Relaxed structures: amorphous Si73B27 oxynitride with 35% N

A learned potential made each cell by melting and quenching, and DFT then relaxed it at 0 K.

A cell of the glass, with its volume free (B10N22O40Si29), relaxed in r2SCAN+rVV10:
101
Lattice="10.9686 0 0 0 10.9686 0 0 0 10.9686" pbc="T T T"
O 4.132 10.95 0.046
N 2.523 5.709 0.081
N 9.364 2.955 0.165
Si 3.326 1.275 0.58
O 0.988 3.395 0.68
N 9.057 8.595 0.675
O 1.894 0.691 0.985
O 8.552 0.575 1.084
O 3.872 4.371 1.248
Si 10.745 8.38 1.187
B 2.805 5.409 1.46
Si 9.183 1.984 1.603
Si 8.985 10.065 1.62
O 4.189 1.894 1.83
N 10.727 9.985 1.821
O 6.236 3.506 1.988
Si 0.749 0.348 2.091
N 10.734 1.745 2.281
Si 0.641 3.223 2.278
Si 4.708 3.34 2.3
O 0.287 7.323 2.285
B 7.408 3.888 2.525
N 8.468 2.957 2.811
N 10.746 4.634 2.79
N 2.289 5.484 2.783
O 7.814 5.152 2.929
O 8.166 9.945 2.991
Si 0.665 6.064 3.2
O 1.687 0.247 3.388
N 2.015 3.028 3.401
B 2.797 4.234 3.479
Si 9.21 4.406 3.48
N 4.244 4.111 3.738
Si 2.364 1.45 4.221
O 3.885 0.873 4.431
O 6.467 0.372 4.512
Si 7.833 10.444 4.483
N 0.329 6.576 4.818
O 9.486 4.861 5.007
O 9.098 0.345 5.085
Si 5.088 4.151 5.231
O 7.592 9.036 5.217
Si 5.221 0.998 5.348
O 1.27 9.387 5.426
O 5.28 2.594 5.53
O 7.971 2.635 5.604
O 6.604 4.683 5.595
B 10.431 5.678 5.616
N 1.679 1.304 5.738
Si 0.905 7.858 5.896
Si 9.024 1.556 6.196
O 4.251 5.111 6.231
O 5.794 7.395 6.275
Si 1.78 10.632 6.374
O 2.312 7.273 6.477
Si 7.201 8.177 6.504
N 10.449 2.457 6.644
B 0.592 1.52 6.676
Si 7.375 3.691 6.69
O 8.324 7.079 6.838
O 3.23 10.176 6.915
N 5.345 0.429 6.982
O 10.729 8.152 7.017
N 10.529 5.613 7.056
Si 5.11 6.203 7.13
O 8.161 0.937 7.435
N 0.646 0.311 7.51
B 4.429 10.424 7.548
O 8.601 4.111 7.646
Si 10.251 3.975 7.66
Si 9.707 7.047 7.694
O 7.108 9.237 7.702
B 2.696 7.053 7.754
N 6.368 2.911 7.943
Si 6.631 1.203 7.968
O 6.233 5.516 8.085
O 3.983 6.815 8.107
O 1.787 7.091 8.763
N 4.712 9.67 8.781
N 0.131 3.879 9.062
Si 6.123 4.199 9.069
Si 6.427 9.679 9.088
Si 0.635 0.027 9.167
O 6.677 0.321 9.348
N 9.413 7.659 9.314
O 10.563 9.786 9.439
O 2.126 10.41 9.487
O 4.563 4.388 9.562
B 10.587 8.467 9.747
Si 3.528 9.797 10.008
O 0.217 1.302 10.059
O 7.151 8.699 10.17
N 7.189 4.237 10.337
B 8.464 8.235 10.335
Si 10.959 2.913 10.353
Si 2.057 7.244 10.354
O 3.146 2.555 10.513
B 8.284 3.629 10.633
Si 3.372 4.185 10.571
N 0.577 7.962 10.75
O 3.245 8.339 10.7

A cell of the glass, with its volume free (B10N22O40Si29), relaxed in r2SCAN+rVV10:
101
Lattice="10.9055 0 0 0 10.9055 0 0 0 10.9055" pbc="T T T"
O 1.702 1.074 0.111
O 4.464 1.904 0.091
O 9.924 4.963 0.065
Si 8.51 7.249 0.319
O 9.929 8.039 0.283
Si 5.767 1.087 0.694
O 7.334 8.283 0.695
O 1.474 4.917 0.841
N 1.178 9.58 1.14
O 6.654 2.335 1.341
Si 4.029 6.692 1.366
Si 1.324 0.363 1.506
O 8.268 6.052 1.471
Si 9.407 4.887 1.601
O 2.498 7.207 1.666
O 4.023 5.092 1.835
N 9.327 3.178 1.946
O 5.229 0.19 1.968
Si 6.652 8.014 2.146
N 10.772 1.023 2.153
B 10.646 2.498 2.236
N 5.213 7.389 2.262
Si 1.992 8.573 2.332
Si 7.876 2.283 2.358
Si 1.109 4.845 2.466
O 8.245 0.719 2.606
N 2.564 0.825 2.612
O 10.53 5.493 2.611
N 0.923 3.146 2.746
O 3.37 9.327 2.742
Si 3.977 10.806 2.971
N 7.69 8.429 3.346
Si 9.677 0.568 3.363
Si 3.727 4.696 3.383
O 0.988 8.193 3.519
Si 2.169 2.2 3.556
O 3.542 3.095 3.607
N 2.141 5.336 3.72
B 8.711 9.124 3.667
O 7.602 2.81 3.893
N 9.707 9.967 4.111
O 4.899 5.22 4.342
N 9.773 1.769 4.65
N 4.271 0.126 4.675
B 8.754 2.795 4.679
B 1.261 8.436 4.921
O 1.687 9.824 5.031
N 1.722 1.547 5.151
Si 1.801 5.905 5.307
B 5.486 5.881 5.356
O 2.22 7.454 5.449
Si 2.676 0.081 5.471
N 8.883 3.937 5.531
O 6.859 5.768 5.493
N 10.882 8.321 5.831
O 5.878 8.983 5.778
Si 10.012 9.759 5.824
Si 0.141 1.671 5.875
N 0.207 5.844 6.095
Si 5.024 10.364 6.119
Si 7.58 4.623 6.33
O 2.715 4.935 6.263
Si 10.196 4.482 6.449
O 4.822 6.46 6.392
O 8.509 9.599 6.368
B 10.743 7.198 6.638
N 10.625 0.201 6.738
O 0.085 3.099 6.75
Si 7.077 9.173 6.893
N 3.528 10.515 6.944
O 6.654 3.526 7.071
Si 3.799 5.568 7.281
O 8.69 5.344 7.435
N 6.278 10.663 7.425
O 7.444 7.78 7.677
B 5.521 3.367 7.866
O 1.595 9.532 7.895
B 2.954 9.657 7.932
O 4.653 4.403 7.996
N 10.277 7.318 8.071
Si 0.502 10.663 8.227
O 3.047 6.484 8.332
Si 8.657 6.862 8.269
O 1.268 1.151 8.489
N 5.3 2.183 8.658
Si 6.132 0.673 8.838
O 3.635 8.949 8.904
B 0.453 6.873 9.015
O 0.659 5.512 9.103
O 3.027 2.803 9.411
Si 3.011 7.552 9.541
O 10.711 10.085 9.608
B 4.268 2.328 9.73
Si 1.647 2.045 9.762
O 8.224 6.588 9.777
N 1.29 7.729 9.848
O 0.496 3.126 9.998
N 6.486 0.236 10.346
Si 0.51 4.653 10.469
O 4.03 6.952 10.644
Si 0.332 8.916 10.685

A cell of the glass, with its volume free (B11N21O41Si28), relaxed in r2SCAN+rVV10:
101
Lattice="11.1822 0 0 0 11.1822 0 0 0 11.1822" pbc="T T T"
Si 6.871 7.762 0.14
O 3.247 6.203 0.368
Si 3.913 7.689 0.362
Si 7.487 10.818 0.46
N 3.294 0.193 0.635
O 6.107 0.53 0.557
O 4.458 2.585 0.763
Si 1.717 0.712 1.001
Si 4.724 1.001 1.223
O 1.411 4.827 1.158
B 5.147 3.539 1.322
B 2.246 5.888 1.257
O 6.889 7.63 1.693
O 4.259 8.322 1.824
N 5.89 4.381 1.938
O 8.073 10.506 1.954
N 0.771 0.058 2.151
O 10.679 3.376 2.263
O 2.111 6.758 2.313
Si 0.675 4.479 2.622
O 8.111 2.854 2.708
O 0.637 8.714 2.673
O 4.878 0.946 2.812
Si 7.139 4.176 3.006
B 0.915 9.986 2.993
N 10.856 5.925 3.073
N 8.02 5.641 3.162
Si 7.197 7.103 3.167
Si 0.842 7.16 3.23
Si 4.846 8.55 3.307
O 5.955 9.748 3.313
Si 9.642 2.812 3.357
Si 7.575 9.902 3.406
B 0.212 0.52 3.497
N 1.714 4.047 3.769
O 5.677 7.215 3.821
N 8.189 8.343 3.811
N 10.266 1.293 3.898
B 4.714 1.63 4.014
O 3.969 2.741 3.955
Si 9.504 5.545 4.074
O 3.612 9.063 4.237
N 0.872 10.657 4.262
N 6.591 3.946 4.699
N 9.411 3.926 4.695
N 8.019 10.892 4.71
O 1.303 7.061 4.756
Si 2.85 3.631 4.851
B 5.394 4.503 5.061
N 5.374 1.144 5.206
O 10.476 8.742 5.206
Si 9.405 0.645 5.255
Si 9.016 8.094 5.277
N 4.196 5.021 5.371
O 9.287 6.5 5.383
Si 6.963 0.681 5.671
Si 8.035 3.472 5.689
Si 0.343 9.868 5.671
N 8.277 1.799 5.891
Si 3.363 9.095 5.864
B 1.598 7.429 6.007
O 10.494 11.058 6.244
N 2.502 2.955 6.278
O 4.223 7.787 6.324
N 1.669 8.906 6.29
O 8.26 8.689 6.549
O 3.876 10.435 6.542
Si 3.786 6.229 6.596
Si 4.811 0.546 6.751
O 2.171 6.458 6.803
O 6.378 0.138 7.124
O 7.589 4.055 7.105
Si 2.959 2.639 7.784
O 4.124 1.445 7.874
O 4.578 5.817 7.931
Si 8.133 8.938 8.122
O 6.514 8.874 8.33
O 1.648 2.08 8.629
B 4.727 4.633 8.616
O 8.878 10.298 8.591
O 3.674 3.782 8.739
Si 7.529 4.17 8.731
O 8.522 5.445 8.89
O 8.919 7.765 8.901
O 5.969 4.382 9.148
O 10.637 0.545 9.217
Si 0.957 1.012 9.545
B 8.474 6.623 9.511
B 9.403 11.181 9.466
N 8.113 2.901 9.611
O 4.567 10.243 9.618
O 1.863 10.818 9.646
Si 5.764 9.149 9.723
B 8.317 1.815 10.22
Si 3.162 10.274 10.432
N 8.606 0.521 10.634
N 5.305 7.704 10.565
O 7.926 6.696 10.761
N 7.084 9.406 10.83
O 2.842 8.767 10.911
O 0.989 1.603 11.102

A cell of the glass, with its volume free (B10N22O40Si29), relaxed in r2SCAN+rVV10:
101
Lattice="10.9421 0 0 0 10.9421 0 0 0 10.9421" pbc="T T T"
O 6 9.479 0.121
N 5.15 1.225 0.216
O 1.345 7.074 0.233
Si 1.434 8.665 0.292
O 10.839 9.104 0.324
O 7.529 7.138 0.497
Si 7.443 8.777 0.493
O 0.364 2.247 0.922
O 3.403 3.082 0.986
Si 0.17 3.821 1.048
O 6.902 3.258 1.278
Si 3.616 4.667 1.34
Si 6.232 1.629 1.442
O 7.436 0.595 1.481
O 2.397 9.148 1.518
N 10.494 4.903 2.011
O 7.942 9.296 1.951
O 5.07 4.865 2.074
B 7.923 10.592 2.399
O 2.608 5.055 2.576
O 3.474 0.472 2.722
Si 6.077 3.786 2.7
Si 2.867 9.906 2.84
N 5.563 2.158 2.927
Si 10.474 4.808 3.639
O 3.989 8.984 3.621
N 8.306 0.034 3.688
Si 4.147 1.602 3.722
O 3.308 2.948 3.931
O 6.951 4.388 3.87
N 1.476 10.012 3.886
O 9.241 3.844 4.046
Si 2.527 4.357 4.067
O 10.308 6.345 4.295
B 1.228 0.326 4.406
N 0.892 4.076 4.457
B 8.051 3.947 4.635
O 1.825 7.39 4.702
B 8.024 10.672 4.89
B 4.338 9.064 4.956
N 1.264 1.394 5.079
O 4.379 0.889 5.156
Si 1.792 8.954 5.222
O 3.288 5.117 5.309
O 5.633 8.869 5.345
Si 0.399 6.915 5.388
Si 0.735 2.85 5.696
N 3.265 9.492 5.925
N 7.875 3.73 6.011
N 0.305 8.6 6.08
O 7.708 10.353 6.113
O 10.185 2.495 6.219
N 5.646 6.063 6.447
Si 3.881 0.098 6.504
O 5.22 3.644 6.588
Si 4.28 5.025 6.581
O 0.4 5.917 6.599
Si 6.609 4.573 6.721
Si 6.402 9.498 6.663
N 1.552 3.501 7.12
Si 9.051 3.127 7.165
O 5.292 10.565 7.191
B 10.693 8.949 7.253
O 2.884 1.011 7.403
N 7.133 8.294 7.673
Si 0.485 4.808 7.791
O 8.224 1.879 7.87
Si 6.383 6.722 7.864
O 3.763 5.128 8.14
N 7.373 5.313 8.054
Si 2.29 2.35 8.205
N 9.772 4.371 8.151
N 10.038 9.172 8.362
B 8.686 5.287 8.847
O 1.28 5.773 8.848
Si 8.529 8.327 8.755
B 7.516 1.534 8.984
O 6.783 0.363 9.14
O 1.003 2.181 9.163
O 5.377 6.814 9.172
O 3.521 2.647 9.282
N 8.898 6.771 9.292
O 4.163 10.428 9.539
Si 4.569 5.437 9.55
O 2.136 9.316 9.911
O 7.446 2.433 10.002
Si 9.974 9.907 10.119
B 2.887 10.467 10.067
N 10.251 0.531 10.166
O 5.62 4.33 10.156
N 8.406 9.277 10.157
Si 5.609 10.803 10.185
N 8.355 4.935 10.447
Si 1.769 5.768 10.374
Si 0.691 1.303 10.507
B 8.274 6.367 10.55
Si 7.113 3.869 10.603
N 2.374 0.699 10.748
Si 3.608 1.943 10.779
O 1.084 4.395 10.841
N 3.425 5.552 10.807

A cell of the glass, with its volume free (B11N21O39Si27), relaxed in r2SCAN+rVV10:
98
Lattice="10.5885 0 0 0 10.5885 0 0 0 10.5885" pbc="T T T"
O 9.42 3.89 0.006
N 8.465 6.85 0.023
N 7.091 10.448 0.082
N 3.382 2.664 0.161
O 3.019 7.512 0.24
B 2.551 3.89 0.26
N 0.379 6.255 0.349
B 9.881 7.199 0.336
Si 0.348 9.902 0.279
O 10.096 8.538 0.532
N 5.903 5.407 0.683
N 2.922 5.085 1.001
Si 1.953 6.549 0.997
Si 6.996 1.186 1.106
B 8.626 3.51 1.071
N 8.203 2.189 1.169
Si 7.497 6.006 1.276
O 5.497 8.828 1.425
Si 4.137 2.21 1.667
Si 4.492 5.102 1.718
N 0.944 10.43 1.788
N 5.507 1.164 1.905
N 8.246 4.603 2.01
O 3.336 9.376 2.043
O 0.827 2.866 2.105
O 4.662 3.602 2.318
N 1.553 7.504 2.412
B 4.629 9.268 2.372
Si 1.366 1.37 2.492
O 7.131 6.988 2.521
O 2.99 1.488 2.562
Si 1.864 9.178 2.643
O 0.71 5.343 2.94
O 4.377 6.113 2.977
O 7.49 0.07 3.41
B 1.057 6.583 3.391
Si 5.89 0.506 3.475
Si 0.659 3.805 3.466
O 5.052 9.712 3.618
Si 8.339 4.249 3.713
O 0.767 1.31 3.997
O 9.767 3.566 4.061
Si 7.245 6.922 4.141
O 1.784 9.589 4.216
O 7.241 3.264 4.401
O 1.904 3.589 4.459
O 8.203 5.675 4.471
Si 4.415 6.06 4.617
O 7.872 8.297 4.648
Si 8.246 9.847 4.637
O 5.633 1.56 4.65
O 1.032 6.894 4.703
O 9.84 9.922 4.671
Si 0.685 0.003 4.92
O 5.873 6.66 4.955
B 6.43 2.567 5.228
O 4.205 4.548 5.178
O 3.346 7.119 5.219
B 2.035 7.456 5.423
Si 2.919 3.662 5.747
O 7.695 10.557 5.957
O 10.075 5.573 6.231
N 3.379 2.032 6.302
O 0.948 0.537 6.434
O 1.65 8.309 6.413
N 6.218 2.652 6.66
N 2.2 4.514 6.983
Si 4.891 1.693 7.118
Si 2.32 0.967 7.202
Si 0.752 5.111 7.17
O 8.339 3.974 7.332
N 5.508 0.045 7.444
B 2.538 8.742 7.36
Si 9.012 5.414 7.512
N 3.126 10.051 7.465
Si 7.234 10.518 7.489
O 8.039 6.655 7.906
Si 7.293 2.93 8.011
B 4.424 10.07 8.207
O 2.825 7.835 8.342
N 7.89 1.317 8.363
N 10.384 5.246 8.536
N 8.128 9.348 8.512
O 2.175 1.638 8.722
O 4.505 2.03 8.703
Si 7.806 7.707 9.152
N 6.585 3.759 9.295
B 3.316 2.086 9.378
Si 8.405 0.168 9.547
N 4.393 9.645 9.597
O 6.28 7.901 9.67
Si 2.964 8.674 9.739
O 1.61 9.558 9.916
O 9.907 0.317 10.132
O 1.42 3.896 10.104
Si 0.071 4.773 10.117
B 6.159 4.547 10.199
Si 5.822 9.24 10.486
